Relaxed surfaces of PtMgSc2Au4O8 (C2/m)

Miller indices refer to the conventional cell with roughly a = 11.0 Å, b = 6.3 Å, c = 6.4 Å, beta = 106.6°. A slab's termination, or an adsorbate's site, needn't be the most stable one. Unless it was free, the lattice is the bulk crystal's, which may come from another functional.

A (100) slab (8 Au, 2 Mg, 16 O, 2 Pt and 4 Sc atoms), relaxed in r2SCAN with the first 16 atoms held:
32
Lattice="6.37 0 0 0 6.3808 0 0 0 23.9211" pbc="T T F"
O 5.252 0 10.008
O 5.335 3.19 9.975
Au 0.828 0 10.628
Sc 4.067 1.595 10.606
Au 0.935 3.19 10.584
Sc 4.067 4.786 10.606
O 2.798 0 11.238
O 2.882 3.19 11.205
O 4.513 1.556 12.684
O 4.513 4.825 12.684
Pt 3.299 0 13.223
Au 0.114 1.534 13.223
Mg 3.299 3.19 13.223
Au 0.114 4.847 13.223
O 2.084 1.556 13.763
O 2.084 4.825 13.763
O 6.104 1.667 7.475
O 6.104 4.713 7.475
Mg 5.034 0 8.021
Au 1.686 1.671 8.006
Pt 4.959 3.19 8.009
Au 1.686 4.71 8.006
O 3.679 1.592 8.494
O 3.679 4.788 8.494
O 3.779 0 15.23
O 3.682 3.19 15.351
Au 5.766 0 15.787
Sc 2.337 1.618 15.782
Au 5.653 3.19 15.817
Sc 2.337 4.763 15.782
O 1.242 3.19 16.339
O 1.339 0 16.446

A (22-1) slab (16 Au, 4 Mg, 32 O, 4 Pt and 8 Sc atoms), relaxed in r2SCAN:
64
Lattice="6.3188 0 0 0.0009 12.7713 0 0 0 24.0907" pbc="T T F"
O 1.606 5.122 7.575
O 1.501 11.496 7.563
O 4.831 11.473 7.577
O 4.707 5.05 7.712
Au 1.574 3.181 8.09
Sc 6.308 6.089 8.139
Au 4.805 9.525 8.142
Pt 6.313 12.678 8.141
Au 4.745 3.109 8.169
Mg 3.152 6.178 8.195
Au 1.53 9.567 8.201
Sc 3.179 12.47 8.225
O 4.716 1.13 8.645
O 1.604 1.177 8.573
O 4.739 7.543 8.584
O 1.583 7.598 8.722
O 0.009 5.936 10.217
O 3.087 5.969 10.226
O 3.101 12.348 10.209
O 6.278 12.34 10.225
Sc 4.708 7.296 10.646
Mg 4.692 0.82 10.735
Sc 1.533 0.952 10.663
Pt 1.541 7.188 10.726
Au 3.071 10.387 10.744
Au 3.109 4.018 10.815
Au 6.308 3.96 10.806
Au 0.006 10.395 10.763
O 0.023 8.431 11.303
O 3.053 8.423 11.316
O 6.249 2.007 11.375
O 3.158 2.057 11.371
O 1.488 6.72 12.72
O 4.715 6.77 12.715
O 4.623 0.346 12.788
O 1.593 0.353 12.775
Au 1.537 4.759 13.276
Au 4.657 4.817 13.285
Au 1.576 11.162 13.347
Au 4.641 11.153 13.327
Sc 6.257 1.481 13.445
Pt 3.105 1.589 13.364
Sc 3.113 7.825 13.428
Mg 6.272 7.957 13.355
O 1.559 2.808 13.864
O 4.637 2.841 13.874
O 1.546 9.2 13.882
O 4.687 9.209 13.866
O 3.063 1.179 15.369
O 6.249 7.647 15.446
O 6.226 1.234 15.507
O 3.042 7.6 15.517
Mg 1.494 2.599 15.896
Au 6.22 5.668 15.921
Pt 4.653 8.871 15.95
Sc 1.467 9.079 15.866
Au 3.117 11.982 15.89
Au 6.16 12.023 15.949
Sc 4.657 2.688 15.952
Au 3.072 5.596 16.001
O 6.257 3.727 16.379
O 3.04 3.655 16.516
O 3.146 10.053 16.527
O 6.134 10.075 16.514

A (62-1) slab (28 Au, 7 Mg, 56 O, 7 Pt and 14 Sc atoms), relaxed in r2SCAN with the first 64 atoms held:
112
Lattice="11.0162 0 0 3.6964 12.2246 0 0 0 26.0661" pbc="T T F"
O 9.31 0.992 10.648
Au 3.768 2.989 10.636
O 3.782 5.051 10.617
O 5.582 7.104 10.609
Au 5.544 9.146 10.637
O 3.744 0.947 10.67
Au 9.311 3.034 10.698
O 9.273 5.076 10.726
Sc 1.92 6.09 10.668
Mg 7.428 6.09 10.668
O 11.073 7.13 10.718
Au 11.088 9.191 10.699
O 5.546 11.189 10.688
O 11.111 11.234 10.666
Pt 3.768 12.203 10.668
Sc 9.276 12.203 10.668
O 0.998 0.986 12.189
Au 0.96 3.029 12.217
O 6.527 5.116 12.245
Sc 4.692 6.085 12.247
Pt 10.2 6.085 12.247
O 2.856 7.053 12.25
O 8.422 7.098 12.227
Au 2.88 9.096 12.216
O 13.911 11.157 12.197
Mg 6.54 12.197 12.247
Sc 12.048 12.197 12.247
O 6.489 1.012 12.298
Au 6.504 3.074 12.279
O 11.978 5.071 12.267
Au 8.423 9.141 12.278
O 8.386 11.183 12.306
O 9.288 0.936 13.829
O 3.838 0.981 13.807
Au 9.312 2.978 13.795
O 9.326 5.039 13.776
Mg 1.956 6.079 13.827
Sc 7.464 6.079 13.827
O 11.126 7.093 13.768
Au 11.088 9.135 13.796
O 5.639 11.223 13.825
O 11.09 11.178 13.847
Sc 3.804 12.191 13.827
Pt 9.312 12.191 13.827
Au 3.839 3.023 13.857
O 3.801 5.065 13.886
O 5.601 7.119 13.877
Au 5.616 9.18 13.859
O 6.542 0.975 15.348
Au 6.504 3.018 15.376
Au 1.031 3.062 15.438
O 6.505 5.06 15.426
O 12.071 5.105 15.404
Pt 4.727 6.074 15.407
Sc 10.236 6.074 15.407
O 8.4 7.042 15.409
O 2.95 7.087 15.387
Au 2.951 9.13 15.437
Au 8.424 9.085 15.375
O 8.438 11.146 15.356
Sc 6.576 12.186 15.407
Mg 12.084 12.186 15.407
O 1.017 1.001 15.457
O 13.929 11.172 15.465
O 3.718 5.066 7.618
O 11.316 7.154 7.593
O 3.916 1.006 7.657
Au 3.849 3.042 7.669
Mg 1.952 6.08 7.72
Au 11.143 9.175 7.677
O 11.04 11.192 7.687
Pt 9.34 12.157 7.821
Sc 10.169 6.34 9.025
Sc 2.751 0.201 9.105
O 6.735 1.109 9.147
Au 6.501 3.108 9.108
O 6.392 5.086 9.106
O 11.954 5.071 9.115
Pt 4.675 6.016 9.098
O 2.911 7.126 9.111
Mg 12.114 12.061 9.132
O 0.921 1.031 9.185
Au 0.936 3.048 9.221
O 8.393 7.103 9.189
Au 8.294 9.075 9.154
Au 2.915 9.175 9.22
O 8.1 11.076 9.161
O 13.893 11.176 9.199
O 9.263 4.951 16.793
O 11.235 7.193 16.848
O 3.862 0.984 16.911
Au 3.846 2.984 16.89
Au 9.338 2.987 16.872
O 3.802 5.024 16.915
O 5.729 7.113 16.887
Au 5.61 9.156 16.903
Au 11.195 9.18 16.908
Sc 5.682 0.258 17.026
O 9.378 0.943 16.976
Mg 7.542 5.838 16.968
Sc 1.934 6.294 16.967
O 5.577 11.154 16.973
O 11.113 11.202 16.996
Pt 3.851 12.119 17.011
Sc 4.818 6.065 18.334
Sc 12.165 12.116 18.377
Au 6.647 3.05 18.52
O 6.49 5.074 18.538
Au 3.007 9.066 18.503
O 13.978 11.11 18.528
O 6.801 1.002 18.561
O 3.036 7.016 18.559
